Relaxed point defects in InAs (P63mc)

Each is one defect in a periodic cell, named by the atoms that it adds and removes. Nearby atoms may have rearranged, and its site needn't be the most stable one. Unless it was free, the lattice is the bulk crystal's, which may come from another functional.

Cd in place of one In atom (As24CdIn23, charge -1), relaxed in r2SCAN:
48
Lattice="8.6226 0 -7.0811 -4.3113 7.4674 -7.0811 4.3113 7.4674 7.0811" pbc="T T T"
In 4.345 5.004 -10.622
In 2.213 8.749 -10.61
In 6.471 8.742 -10.605
As 4.295 4.955 -7.965
As 2.137 8.691 -7.957
As 6.444 8.697 -7.953
Cd 8.589 2.468 -7.074
In 2.134 6.195 -7.084
In 6.468 6.195 -7.09
In -0.042 9.908 -7.091
In 4.284 9.935 -7.078
In 8.595 9.948 -7.083
As 4.346 2.499 -4.443
As 8.652 2.506 -4.429
As 2.183 6.239 -4.432
As 6.503 6.229 -4.428
As -2.132 6.251 -4.443
As 0.016 9.967 -4.427
As 4.34 9.973 -4.424
As 8.649 9.976 -4.43
As 6.492 13.717 -4.428
In 2.205 1.262 -3.518
In 0.022 5.015 -3.523
In 4.346 4.988 -3.542
In 8.66 4.964 -3.523
In 2.183 8.734 -3.54
In 6.503 8.719 -3.541
In 4.346 12.467 -3.54
As 2.124 1.237 -0.892
As -0.026 4.954 -0.895
As 4.275 4.952 -0.885
As 8.589 4.959 -0.872
As 2.134 8.707 -0.887
As 6.425 8.693 -0.887
As 10.756 8.695 -0.891
As -0.029 12.442 -0.887
As 4.289 12.421 -0.886
In 2.096 6.202 -0.021
In 6.425 6.197 -0.002
In 10.734 6.229 -0.009
In 4.28 9.938 0.023
In 8.605 9.906 -0.022
In 2.136 13.7 -0.023
As 2.17 6.236 2.639
As 6.488 6.24 2.651
As 4.338 9.975 2.669
In 4.332 4.995 3.537
In 2.18 8.717 3.562

Cd in place of one In atom (As24CdIn23, charge +1), loosely relaxed in r2SCAN:
48
Lattice="8.6226 0 -7.0811 -4.3113 7.4674 -7.0811 4.3113 7.4674 7.0811" pbc="T T T"
In 4.347 4.98 -10.639
In 2.139 8.733 -10.494
As 4.352 4.922 -7.995
As 6.434 8.531 -7.967
As 1.961 8.689 -7.878
In 6.621 5.964 -7.095
In 2.209 6.195 -7.058
In 4.221 9.828 -7.086
In 8.525 9.895 -7.119
In 6.408 13.647 -7.022
Cd 8.032 2.224 -6.688
As 6.57 6.23 -4.459
As 8.65 9.983 -4.482
As 4.342 2.519 -4.429
As 2.255 6.227 -4.43
As -2.093 6.262 -4.369
As 0.026 10.004 -4.418
As 4.33 9.977 -4.439
As 6.518 13.739 -4.388
As 8.591 2.537 -4.212
In 0.107 4.938 -3.65
In 2.185 8.721 -3.58
In 6.513 8.743 -3.607
In 4.354 12.482 -3.577
In 2.124 1.461 -3.484
In 4.427 4.997 -3.544
In -2.126 8.793 -3.521
In 8.688 5.042 -3.447
As 0.411 4.557 -1.027
As 10.507 8.579 -0.965
As 6.404 8.692 -0.958
As 1.714 2.185 -0.927
As 4.481 5.089 -0.891
As 2.052 8.653 -0.943
As -0.075 12.416 -0.907
As 4.384 12.384 -0.923
As 8.621 4.884 -0.815
In 4.223 9.854 -0.095
In 4.182 2.672 0.025
In 2.269 6.189 -0.025
In 8.481 9.93 0.004
In 6.57 6.289 0.117
In 2.163 13.202 0.154
As 4.266 9.955 2.527
As 2.196 6.227 2.629
As 6.516 6.367 2.776
In 4.371 5.032 3.518
In 2.164 8.716 3.5
